Relaxed surfaces of Pt3Ni5O12 (P1)

Miller indices refer to the conventional cell with roughly a = 7.2 Å, b = 5.1 Å, c = 5.3 Å, alpha = 90.0°, beta = 90.0°, gamma = 90.0°. A slab's termination, or an adsorbate's site, needn't be the most stable one. Unless it was free, the lattice is the bulk crystal's, which may come from another functional.

A (100) slab (10 Ni, 24 O and 6 Pt atoms, net moment 10 μB), relaxed in r2SCAN with the first 20 atoms held:
40
Lattice="5.128 0 0 -0.0557 5.219 0 0 0 27.4204" pbc="T T F"
O 1.933 3.309 5.934
O 2.928 0.81 5.962
Pt 1.134 5.085 6.192
Ni 3.587 2.562 6.308
O 0.066 1.419 6.887
O 4.646 3.987 6.88
Pt 3.717 0.297 7.745
Ni 1.142 2.828 7.814
O 2.981 2.136 8.202
O 1.89 4.705 8.267
O 4.447 4.773 9.513
O 0.462 2.144 9.623
Ni 1.186 0.262 9.905
Pt 3.732 2.884 9.934
O 2.76 1.355 10.711
O 2.167 3.979 10.664
Ni 1.146 2.557 11.434
Ni 3.694 5.164 11.42
O 4.437 3.4 11.734
O 0.404 0.691 11.784
O 2.944 0.772 13.189
O 1.789 3.291 13.171
Ni 3.634 2.678 13.409
Pt 1.067 5.159 13.531
O 0.092 1.473 14.277
O 4.643 4.088 14.255
Pt 3.681 0.39 15.035
Ni 1.118 2.878 15.082
O 1.819 4.763 15.42
O 2.925 2.222 15.484
O 0.403 2.244 16.755
O 4.404 4.877 16.754
Ni 1.168 0.343 17.215
Pt 3.71 2.997 17.238
O 2.734 1.482 18.105
O 2.177 4.069 18.083
Ni 3.855 0.066 18.628
Ni 1.078 2.584 18.593
O 4.573 3.563 18.935
O 0.341 0.927 18.955

A (100) slab with H2O added as an adsorbate (2 H, 20 Ni, 49 O and 12 Pt atoms, net moment 18.2 μB), relaxed in r2SCAN with the first 40 atoms held:
83
Lattice="5.0723 5.219 0 -5.1837 5.219 0 0 0 27.4204" pbc="T T F"
O 0.314 0.896 5.945
O 0.259 6.116 5.945
O -0.592 3.53 5.974
O -0.648 8.749 5.974
Ni 1.05 2.553 6.311
Ni -1.354 5.256 6.287
Ni 3.774 5.256 6.287
Ni 0.994 7.772 6.311
O -2.98 4.038 6.843
O 2.148 4.038 6.843
O -2.474 6.668 6.82
O 2.654 6.668 6.82
Pt -1.44 2.969 7.681
Ni -4.035 5.535 7.699
Ni 1.093 5.535 7.699
Pt -1.496 8.188 7.681
O 0.379 2.208 8.134
O 0.323 7.427 8.134
O -0.738 4.847 8.158
O 4.39 4.847 8.158
O -2.195 2.21 9.475
O -3.323 4.748 9.527
O 1.805 4.748 9.527
O -2.251 7.429 9.475
Ni 1.1 2.856 9.784
Ni 1.045 8.075 9.784
Pt -1.502 5.58 9.882
Pt 3.626 5.58 9.882
O 0.102 1.438 10.609
O 0.047 6.657 10.609
O -0.479 4.059 10.653
O -0.535 9.278 10.653
Pt -4.059 5.135 11.394
Pt 1.069 5.135 11.394
Ni -1.499 2.662 11.513
Ni -1.555 7.881 11.513
O -2.232 5.967 11.734
O 2.896 5.967 11.734
O 1.789 3.271 11.784
O 1.733 8.49 11.784
O 0.402 0.678 13.14
O 0.34 5.884 13.148
O -0.687 3.393 13.198
O -0.735 8.606 13.196
Ni 1.15 2.547 13.487
Ni -1.434 5.15 13.513
Ni 3.697 5.157 13.499
Ni 1.095 7.766 13.497
O 2.188 3.979 14.228
O -2.419 6.571 14.21
O 2.705 6.584 14.195
O -2.943 3.994 14.269
Pt -1.389 2.882 14.991
Ni -4.003 5.489 15.02
Ni 1.133 5.47 15.009
Pt -1.443 8.096 14.986
O 0.458 2.138 15.327
O 4.456 4.759 15.439
O 0.394 7.338 15.354
O -0.659 4.743 15.471
O 1.903 4.686 16.667
O -2.188 7.333 16.729
O 2.934 7.338 16.73
O -3.267 4.703 16.819
Ni 1.16 2.821 17.101
Ni 1.091 7.962 17.126
Pt -1.428 5.493 17.214
Pt 3.669 5.501 17.172
O 0.109 1.395 17.959
O -0.533 9.172 17.998
O -0.434 3.981 18.064
O 0.048 6.587 18.061
Ni -1.543 2.568 18.623
Pt -4.001 5.038 18.636
Ni -1.596 7.746 18.63
Pt 1.17 5.036 18.765
O -3.236 3.261 19.006
O -2.254 5.983 18.988
O 2.938 5.966 19.027
O 1.933 3.263 19.05
H 4.301 5.549 20.102
O 0.149 0.153 20.461
H 0.466 0.998 20.812

A (100) slab with NH3 added as an adsorbate (3 H, 1 N, 20 Ni, 48 O and 12 Pt atoms, net moment 18.3 μB), relaxed in r2SCAN with the first 40 atoms held:
84
Lattice="5.0723 5.219 0 -5.1837 5.219 0 0 0 27.4204" pbc="T T F"
O 0.314 0.896 5.945
O 0.259 6.116 5.945
O -0.592 3.53 5.974
O -0.648 8.749 5.974
Ni 1.05 2.553 6.311
Ni -1.354 5.256 6.287
Ni 3.774 5.256 6.287
Ni 0.994 7.772 6.311
O -2.98 4.038 6.843
O 2.148 4.038 6.843
O -2.474 6.668 6.82
O 2.654 6.668 6.82
Pt -1.44 2.969 7.681
Ni -4.035 5.535 7.699
Ni 1.093 5.535 7.699
Pt -1.496 8.188 7.681
O 0.379 2.208 8.134
O 0.323 7.427 8.134
O -0.738 4.847 8.158
O 4.39 4.847 8.158
O -2.195 2.21 9.475
O -3.323 4.748 9.527
O 1.805 4.748 9.527
O -2.251 7.429 9.475
Ni 1.1 2.856 9.784
Ni 1.045 8.075 9.784
Pt -1.502 5.58 9.882
Pt 3.626 5.58 9.882
O 0.102 1.438 10.609
O 0.047 6.657 10.609
O -0.479 4.059 10.653
O -0.535 9.278 10.653
Pt -4.059 5.135 11.394
Pt 1.069 5.135 11.394
Ni -1.499 2.662 11.513
Ni -1.555 7.881 11.513
O -2.232 5.967 11.734
O 2.896 5.967 11.734
O 1.789 3.271 11.784
O 1.733 8.49 11.784
O 0.401 0.678 13.141
O 0.342 5.887 13.146
O -0.686 3.393 13.198
O -0.736 8.608 13.195
Ni 1.15 2.546 13.489
Ni -1.434 5.152 13.51
Ni 3.698 5.158 13.5
Ni 1.096 7.767 13.496
O 2.187 3.98 14.229
O -2.421 6.572 14.209
O 2.707 6.583 14.197
O -2.944 3.991 14.261
Pt -1.39 2.884 14.99
Ni -4 5.485 15.022
Ni 1.132 5.472 15.01
Pt -1.444 8.098 14.985
O 0.456 2.138 15.331
O 0.394 7.34 15.346
O 4.459 4.756 15.444
O -0.663 4.746 15.468
O 1.905 4.685 16.666
O -2.187 7.337 16.729
O 2.932 7.342 16.73
O -3.269 4.708 16.804
Ni 1.157 2.825 17.103
Ni 1.091 7.981 17.12
Pt -1.429 5.495 17.209
Pt 3.67 5.503 17.178
O 0.107 1.4 17.972
O -0.523 9.183 18.013
O -0.439 3.979 18.063
O 0.052 6.596 18.053
Ni -1.543 2.562 18.621
Ni -1.599 7.756 18.621
Pt -3.983 5.05 18.652
Pt 1.164 5.048 18.763
O -2.24 5.989 18.992
O 2.915 5.982 19.012
O -3.215 3.278 19.05
O 1.938 3.28 19.075
H 4.445 5.486 20.346
N -4.803 5.366 20.515
H 0.767 0.993 20.921
H 0.442 9.794 21.126
